Relaxed structures: Fm-3m Ag(111) on Fm-3m Na2S(111)

7 cells of Ag(111) on 3 of Na2S(111), with [2-31] along [1-21]; the film is strained by +3.8% and +3.8% in the plane and −2.9% along its normal. The learned potential PET-MAD placed the film on the substrate, for up to three pairs of terminations. DFT then relaxed up to 6 Å on each side of the interface, with the rest of the substrate held and the rest of the film rigid, and the same atoms of each slab alone.

The interface (Ag35Na30S15), relaxed in r2SCAN+rVV10:
80
Lattice="0 7.9313 0 -6.8687 -3.9656 0 0 0 43.2" pbc="T T F"
Na -6.864 1.322 7.51
Na -2.284 1.322 7.51
Na -4.574 5.288 7.51
S -6.861 -1.32 8.363
S -4.571 2.645 8.363
S -2.282 6.611 8.363
Na -6.858 -3.96 9.34
Na -4.568 0.006 9.34
Na -2.278 3.972 9.34
Na -2.296 -1.325 11.192
Na -4.585 2.64 11.192
Na -0.006 2.64 11.192
S -4.579 0 12.124
S 0 0 12.124
S -2.29 3.966 12.124
Na -4.579 -2.644 13.059
Na -2.29 1.322 13.059
Na 0 5.287 13.059
Na -4.579 0 14.928
Na 0 0 14.928
Na -2.29 3.966 14.928
S -4.579 -2.644 15.863
S -2.29 1.322 15.863
S 0 5.287 15.863
Na -2.29 -1.322 16.798
Na -4.579 2.644 16.798
Na 0 2.644 16.798
Na -4.579 -2.644 18.667
Na -2.29 1.322 18.667
Na 0 5.287 18.667
S -6.867 -1.318 19.585
S -2.293 -1.319 19.587
S -4.577 2.637 19.589
Na -4.583 -0.004 20.528
Na -6.865 3.966 20.509
Na -2.292 3.97 20.514
Na -2.285 -1.306 22.399
Na -4.572 2.636 22.401
Na -0.004 2.641 22.395
S -6.862 -3.958 23.279
S -2.29 3.975 23.298
S -4.582 -0.012 23.351
Na -4.573 5.273 24.089
Na -0.018 5.295 24.094
Na -2.275 1.339 24.156
Ag -4.773 -0.606 26.413
Ag -2.756 4.925 26.526
Ag -3.84 2.191 26.649
Ag -0.828 2.701 26.619
Ag -5.859 4.363 26.573
Ag -1.851 -0.198 26.665
Ag -6.74 1.576 26.828
Ag -4.456 -2.385 28.76
Ag -6.375 -0.206 28.888
Ag -3.511 0.43 28.854
Ag -0.547 0.985 28.885
Ag -5.412 2.748 28.926
Ag -2.478 3.261 28.877
Ag -1.571 6.068 28.922
Ag -6.085 -1.849 31.149
Ag -3.141 -1.282 31.149
Ag -5.103 0.984 31.149
Ag -2.16 1.551 31.149
Ag -4.122 3.817 31.149
Ag -1.178 4.383 31.149
Ag -0.197 7.216 31.149
Ag -4.774 -0.718 33.428
Ag -1.831 -0.151 33.428
Ag -6.737 1.548 33.428
Ag -3.793 2.115 33.428
Ag -0.849 2.681 33.428
Ag -5.755 4.381 33.428
Ag -2.812 4.947 33.428
Ag -4.449 -2.416 35.706
Ag -6.412 -0.15 35.706
Ag -3.468 0.417 35.706
Ag -0.524 0.983 35.706
Ag -5.43 2.683 35.706
Ag -2.486 3.249 35.706
Ag -1.505 6.082 35.706

The strained slab of Fm-3m Ag(111) alone (Ag35), relaxed in r2SCAN+rVV10:
35
Lattice="0 7.9313 0 -6.8687 -3.9656 0 0 0 22.4" pbc="T T F"
Ag -4.786 -0.705 6.646
Ag -1.845 -0.142 6.647
Ag -6.75 1.56 6.645
Ag -3.807 2.128 6.647
Ag -0.863 2.693 6.647
Ag -5.774 4.394 6.649
Ag -2.824 4.956 6.649
Ag -4.46 -2.405 8.922
Ag -6.421 -0.141 8.922
Ag -3.48 0.43 8.922
Ag -0.538 0.994 8.923
Ag -5.441 2.695 8.921
Ag -2.496 3.259 8.923
Ag -1.517 6.092 8.922
Ag -6.096 -1.839 11.198
Ag -3.153 -1.272 11.198
Ag -5.115 0.994 11.198
Ag -2.171 1.56 11.198
Ag -4.134 3.826 11.198
Ag -1.19 4.393 11.198
Ag -0.209 7.225 11.198
Ag -4.786 -0.708 13.477
Ag -1.842 -0.142 13.477
Ag -6.748 1.558 13.477
Ag -3.805 2.124 13.477
Ag -0.861 2.691 13.477
Ag -5.767 4.391 13.477
Ag -2.824 4.957 13.477
Ag -4.461 -2.406 15.755
Ag -6.423 -0.14 15.755
Ag -3.479 0.427 15.755
Ag -0.536 0.993 15.755
Ag -5.442 2.693 15.755
Ag -2.498 3.259 15.755
Ag -1.517 6.092 15.755
